Relaxed crystal structures

Re3Te2Cl5 (I-4), relaxed in r2SCAN+rVV10:
{"group": "I-4", "cell": {"a": 9.046, "c": 12.702}, "sites": [["Re", "8g", 0.0879, 0.8147, 0.0004], ["Re", "4e", 0, 0, 0.1459], ["Te", "8g", 0.2815, 0.8999, 0.1506], ["Cl", "8g", 0.2555, 0.9083, 0.8635], ["Cl", "8g", 0.1998, 0.5808, 0.0038], ["Cl", "4e", 0, 0, 0.3298]]}

Cd3Te2Cl2 (I213), relaxed in r2SCAN+rVV10:
{"group": "I2_13", "cell": {"a": 9.26}, "sites": [["Cd", "12b", 0.3516, 0, 0.25], ["Te", "8a", 0.2853, 0.2853, 0.2853], ["Cl", "8a", 0.0233, 0.0233, 0.0233]]}

Hg2TeCl2 (P21/m), relaxed in r2SCAN+rVV10:
{"group": "P2_1/m", "cell": {"a": 6.59, "b": 6.843, "c": 7.129, "beta": 114.77}, "sites": [["Hg", "2a", 0, 0, 0], ["Hg", "2e", 0.5928, 0.25, 0.3129], ["Te", "2e", 0.2746, 0.25, -0.0729], ["Cl", "2e", 0.6214, 0.25, 0.6686], ["Cl", "2e", 0.9998, 0.25, 0.3688]]}

HgZnTeCl2 (P21/m), no spin, relaxed in r2SCAN+rVV10:
{"group": "P2_1/m", "cell": {"a": 6.471, "b": 6.91, "c": 7.186, "beta": 117.49}, "sites": [["Hg", "2a", 0, 0, 0], ["Zn", "2e", 0.6234, 0.25, 0.3506], ["Te", "2e", 0.2979, 0.25, -0.0319], ["Cl", "2e", 0.5922, 0.25, 0.6408], ["Cl", "2e", 0.9704, 0.25, 0.3654]]}

Ba2CdTe2Cl2 (P-4m2), relaxed in r2SCAN+rVV10:
{"group": "P-4m2", "cell": {"a": 4.771, "c": 10.087}, "sites": [["Cd", "1a", 0, 0, 0], ["Te", "2g", 0, 0.5, 0.1614], ["Ba", "2g", 0, 0.5, 0.6912], ["Cl", "1c", 0.5, 0.5, 0.5], ["Cl", "1d", 0, 0, 0.5]]}

Hg2ZnTe2Cl2 (I212121), relaxed in r2SCAN+rVV10:
{"group": "I2_12_12_1", "cell": {"a": 10.321, "b": 8.754, "c": 9.046}, "sites": [["Zn", "4a", 0.3561, 0, 0.25], ["Hg", "4b", 0.25, 0.3039, 0], ["Hg", "4c", 0, 0.25, 0.309], ["Te", "8d", 0.2563, 0.2756, 0.2926], ["Cl", "8d", 0.0242, 0.0269, 0.9642]]}

Hg3BeTe2Cl4 (P3m1), relaxed in r2SCAN+rVV10:
{"group": "P3m1", "cell": {"a": 7.561, "c": 6.076}, "sites": [["Hg", "3d", 0.5051, 0.4949, 0], ["Te", "1b", "1/3", "2/3", 0.2351], ["Te", "1c", "2/3", "1/3", 0.7305], ["Be", "1a", 0, 0, 0.2086], ["Cl", "1a", 0, 0, 0.8826], ["Cl", "3d", 0.8532, 0.1468, 0.3274]]}

Hg3BeTe2Cl4 (P63mc), relaxed in r2SCAN+rVV10:
{"group": "P6_3mc", "cell": {"a": 7.663, "c": 11.845}, "sites": [["Hg", "6c", 0.8366, 0.1634, 0], ["Te", "2b", "1/3", "2/3", 0.6196], ["Te", "2a", 0, 0, 0.8681], ["Be", "2b", "1/3", "2/3", 0.1022], ["Cl", "2b", "1/3", "2/3", 0.9342], ["Cl", "6c", 0.1896, 0.8104, 0.1646]]}

Hg3ZnTe2Cl4 (P63mc), relaxed in r2SCAN+rVV10:
{"group": "P6_3mc", "cell": {"a": 7.701, "c": 12.415}, "sites": [["Hg", "6c", 0.8378, 0.1622, 0], ["Te", "2b", "1/3", "2/3", 0.6118], ["Te", "2a", 0, 0, 0.8726], ["Zn", "2b", "1/3", "2/3", 0.0987], ["Cl", "2b", "1/3", "2/3", 0.9192], ["Cl", "6c", 0.1741, 0.8259, 0.164]]}

Hg3BeTe2Cl4 (Cm), no spin, relaxed in r2SCAN+rVV10:
{"group": "Cm", "cell": {"a": 14.275, "b": 7.825, "c": 10.222, "beta": 101.16}, "sites": [["Hg", "2a", 0.8366, 0, 0], ["Hg", "4b", 0.095, 0.2424, 0.0083], ["Hg", "2a", 0.2091, 0, 0.5617], ["Hg", "4b", 0.9614, 0.2554, 0.5401], ["Te", "2a", 0.9832, 0, 0.8671], ["Te", "2a", 0.6954, 0, 0.1413], ["Te", "2a", 1.0316, 0, 0.4112], ["Te", "2a", 0.3942, 0, 0.6846], ["Be", "2a", 0.3359, 0, 0.1389], ["Be", "2a", 0.6783, 0, 0.6069], ["Cl", "2a", 0.2555, 0, 0.9543], ["Cl", "2a", 0.2434, 0, 0.2654], ["Cl", "4b", 0.422, 0.2088, 0.1651], ["Cl", "2a", 0.5839, 0, 0.4322], ["Cl", "2a", 0.8058, 0, 0.5553], ["Cl", "4b", 0.6635, 0.2042, 0.7241]]}

Hg3BeTe2Cl4 (Cc), relaxed in r2SCAN+rVV10:
{"group": "Cc", "cell": {"a": 8.406, "b": 13.288, "c": 10.123, "beta": 99.03}, "sites": [["Hg", "4a", 0, 0.1104, 0], ["Hg", "4a", 0.0029, 0.3846, 0.5276], ["Hg", "4a", 0.2786, 0.1372, 0.4983], ["Be", "4a", 0.2236, 0.3489, 0.1159], ["Te", "4a", 0.2377, 0.0422, 0.873], ["Te", "4a", 0.287, 0.3075, 0.6423], ["Cl", "4a", 0.0985, 0.3327, 0.9307], ["Cl", "4a", 0.1057, 0.4417, 0.2255], ["Cl", "4a", 0.2511, 0.2113, 0.2071], ["Cl", "4a", 0.4437, 0.4014, 0.0993]]}
